Relaxed surfaces of SrZn2N2 (P-3m1)

Miller indices refer to the conventional cell with roughly a = 3.5 Å, c = 6.2 Å. A slab's termination, or an adsorbate's site, needn't be the most stable one. Unless it was free, the lattice is the bulk crystal's, which may come from another functional.

A (01-11) slab (12 N, 6 Sr and 12 Zn atoms), relaxed in r2SCAN:
30
Lattice="3.5275 0 0 -1.7638 6.9328 0 0 0 30.7309" pbc="T T F"
Zn 1.764 3.993 8.063
Sr 0 0.079 8.274
N 0 4.98 8.324
N 1.764 2.035 8.733
Zn 0 2.883 9.446
Zn 0 5.351 10.391
N 1.764 6.291 11.041
Sr 1.764 1.299 11.268
N 0 3.358 11.444
Zn 1.764 4.325 12.038
Zn 1.764 6.64 13.191
N 1.764 0.69 13.834
Sr 0 2.703 13.984
N 1.764 4.701 14.148
Zn 0 5.663 14.815
Zn 1.764 1.068 15.916
N 0 2.03 16.583
Sr 1.764 4.028 16.747
N 0 6.041 16.897
Zn 0 0.091 17.54
Zn 0 2.406 18.693
N 1.764 3.373 19.287
Sr 0 5.432 19.463
N 0 0.44 19.69
Zn 1.764 1.38 20.34
Zn 1.764 3.848 21.285
N 0 4.696 21.998
N 1.764 1.751 22.407
Sr 1.764 6.651 22.457
Zn 0 2.738 22.668

A (10-11) slab (12 N, 6 Sr and 12 Zn atoms), relaxed in r2SCAN:
30
Lattice="3.5275 0 0 1.7638 6.9328 0 0 0 31.2499" pbc="T T F"
Zn 3.528 1.535 7.087
N 1.764 1.415 7.483
Sr 3.528 6.134 8.907
Zn 1.764 2.779 8.967
N 3.528 3.373 9.759
N 1.764 6.678 10.533
Zn 3.528 1.723 11.152
Sr 1.764 4.309 11.507
Zn 3.528 6.817 11.777
N 1.764 1.841 12.485
N 3.528 5.341 13.253
Zn 1.764 0.337 14.244
Sr 3.528 2.821 14.162
Zn 1.764 5.366 14.38
N 3.528 0.477 15.331
N 1.764 3.966 15.919
Zn 1.764 6.01 16.87
Zn 3.528 4.106 17.006
Sr 1.764 1.621 17.088
N 3.528 6.034 17.996
N 3.528 2.602 18.765
Zn 3.528 4.559 19.473
Sr 3.528 0.134 19.743
Zn 1.764 2.72 20.098
N 1.764 4.697 20.717
N 1.764 1.069 21.491
Zn 3.528 1.663 22.283
Sr 3.528 5.241 22.342
N 3.528 3.028 23.766
Zn 1.764 2.908 24.163

A (10-10) slab (20 N, 10 Sr and 20 Zn atoms), relaxed in r2SCAN:
50
Lattice="7.0551 0 0 3.5275 6.2234 0 0 0 30.6747" pbc="T T F"
Sr 3.527 5.801 7.594
N 5.198 4.368 8.614
N 8.912 4.369 8.615
Zn 7.055 4.454 8.563
Zn 1.673 2.408 9.075
Zn 5.383 2.407 9.075
N 7.056 1.403 9.471
N 3.528 1.785 9.784
Zn 3.528 3.865 9.891
Sr 5.371 6.119 10.683
Sr 8.741 6.116 10.689
Zn 7.058 2.415 11.641
N 3.528 4.521 11.796
Zn 3.526 2.264 11.876
N 7.056 4.487 11.873
N 1.748 1.714 12.737
N 5.306 1.715 12.741
Zn 5.314 3.916 12.819
Zn 8.794 3.911 12.834
Sr 7.059 0.042 13.752
Sr 7.049 6.198 13.834
Zn 1.763 2.296 14.833
Zn 5.292 2.315 14.814
N 5.283 4.494 14.858
N 8.827 4.496 14.861
N 3.519 1.728 15.814
N 7.064 1.73 15.817
Zn 3.528 3.928 15.842
Zn 7.055 3.908 15.861
Sr 5.297 0.025 16.84
Sr 5.287 6.182 16.923
Zn 3.552 2.313 17.84
Zn 7.032 2.307 17.856
N 3.543 4.51 17.937
N 7.041 4.509 17.934
N 5.29 1.737 18.802
Zn 8.82 3.96 18.799
N 1.764 1.702 18.879
Zn 5.288 3.808 19.034
Sr 3.605 0.107 19.986
Sr 6.976 0.105 19.992
Zn 1.763 2.358 20.784
N 8.818 4.439 20.891
N 5.291 4.82 21.203
Zn 3.618 3.815 21.6
Zn 6.963 3.816 21.6
Zn 5.291 1.77 22.112
N 3.434 1.854 22.06
N 7.148 1.855 22.061
Sr 1.764 0.422 23.081
